Relaxed crystal structures

TaPt5Si (P4/mmm), relaxed in r2SCAN:
{"group": "P4/mmm", "cell": {"a": 3.966, "c": 6.91}, "sites": [["Pt", "1a", 0, 0, 0], ["Pt", "4i", 0, 0.5, 0.288], ["Ta", "1c", 0.5, 0.5, 0], ["Si", "1b", 0, 0, 0.5]]}

HfPt5Si (P4/mmm), relaxed in r2SCAN:
{"group": "P4/mmm", "cell": {"a": 3.972, "c": 7.066}, "sites": [["Hf", "1a", 0, 0, 0], ["Pt", "4i", 0, 0.5, 0.2907], ["Pt", "1c", 0.5, 0.5, 0], ["Si", "1b", 0, 0, 0.5]]}

Pt5InSi (P4/mmm), relaxed in r2SCAN:
{"group": "P4/mmm", "cell": {"a": 3.945, "c": 7.203}, "sites": [["In", "1a", 0, 0, 0], ["Pt", "4i", 0, 0.5, 0.2993], ["Pt", "1c", 0.5, 0.5, 0], ["Si", "1b", 0, 0, 0.5]]}

ZrPt5Si (P4/mmm), relaxed in r2SCAN:
{"group": "P4/mmm", "cell": {"a": 4.004, "c": 6.945}, "sites": [["Pt", "1a", 0, 0, 0], ["Pt", "4i", 0, 0.5, 0.2909], ["Zr", "1c", 0.5, 0.5, 0], ["Si", "1b", 0, 0, 0.5]]}

Pt5AlSi (P4/mmm), relaxed in r2SCAN:
{"group": "P4/mmm", "cell": {"a": 3.905, "c": 6.915}, "sites": [["Pt", "1a", 0, 0, 0], ["Pt", "4i", 0, 0.5, 0.2862], ["Al", "1c", 0.5, 0.5, 0], ["Si", "1b", 0, 0, 0.5]]}

PaPt5Si (P4/mmm), relaxed in r2SCAN:
{"group": "P4/mmm", "cell": {"a": 4.098, "c": 7.052}, "sites": [["Pt", "1a", 0, 0, 0], ["Pt", "4i", 0, 0.5, 0.2972], ["Pa", "1c", 0.5, 0.5, 0], ["Si", "1b", 0, 0, 0.5]]}

LuPt5Si (P4/mmm), relaxed in r2SCAN:
{"group": "P4/mmm", "cell": {"a": 3.985, "c": 7.119}, "sites": [["Pt", "1a", 0, 0, 0], ["Pt", "4i", 0, 0.5, 0.2967], ["Lu", "1c", 0.5, 0.5, 0], ["Si", "1b", 0, 0, 0.5]]}
